Relaxed point defects in SnCd14Se16 (Cmm2)

Each is one defect in a periodic cell, named by the atoms that it adds and removes. Nearby atoms may have rearranged, and its site needn't be the most stable one. Unless it was free, the lattice is the bulk crystal's, which may come from another functional.

One interstitial Cu atom (Cd28CuSe32Sn2), relaxed in r2SCAN+rVV10 with the lattice free:
63
Lattice="0 -8.6385 0 8.5546 4.3192 0 0 -0.0001 24.0934" pbc="T T T"
Cd 4.237 -4.321 0.011
Cd 4.318 -0.002 0.011
Cu 0 -4.321 0.099
Se 2.025 -4.321 1.413
Se 6.53 -0.002 1.413
Se 6.5 -4.321 1.467
Se 2.055 -0.002 1.467
Cd 2.115 -6.403 2.986
Cd 2.115 -2.239 2.986
Cd 6.439 -2.084 2.986
Cd 6.439 2.081 2.986
Se 0 -6.477 4.544
Se 0 -2.165 4.544
Se 4.277 -2.161 4.504
Se 4.277 2.158 4.505
Cd 0 -0.002 6.045
Cd 0 -4.321 6.068
Cd 4.237 -4.321 6.054
Cd 4.317 -0.002 6.054
Se 2.114 -4.321 7.631
Se 6.408 -4.321 7.561
Se 2.146 -0.002 7.561
Se 6.44 -0.002 7.631
Cd 2.101 -6.518 9.124
Cd 6.453 -2.198 9.124
Cd 2.101 -2.125 9.124
Cd 6.453 2.195 9.124
Se 4.277 -2.161 10.591
Se 4.277 2.158 10.591
Se 0 -6.402 10.761
Se 0 -2.24 10.761
Sn 0 -0.002 11.971
Cd 4.18 -4.321 12.115
Cd 4.374 -0.002 12.115
Se 1.889 -4.321 13.306
Se 6.665 -0.002 13.306
Se 6.49 -4.321 13.544
Se 2.065 -0.002 13.544
Cd 2.107 -6.283 14.955
Cd 2.107 -2.36 14.955
Cd 6.448 -1.963 14.955
Cd 6.448 1.96 14.955
Se 0 -6.49 16.543
Se 0 -2.152 16.543
Se 4.277 -2.161 16.466
Se 4.277 2.158 16.466
Cd 0 -4.321 18.027
Cd 4.345 -4.321 17.999
Cd 0 -0.002 18.047
Cd 4.209 -0.002 17.999
Se 2.173 -4.321 19.526
Se 6.381 -0.002 19.526
Se 6.438 -4.321 19.627
Se 2.116 -0.002 19.627
Cd 2.116 -6.437 21.086
Cd 2.116 -2.205 21.086
Cd 6.438 -2.118 21.086
Cd 6.438 2.115 21.086
Se 4.277 -2.161 22.601
Se 4.277 2.158 22.601
Se 0 -6.173 22.705
Se 0 -2.47 22.705
Sn 0 -0.002 23.842
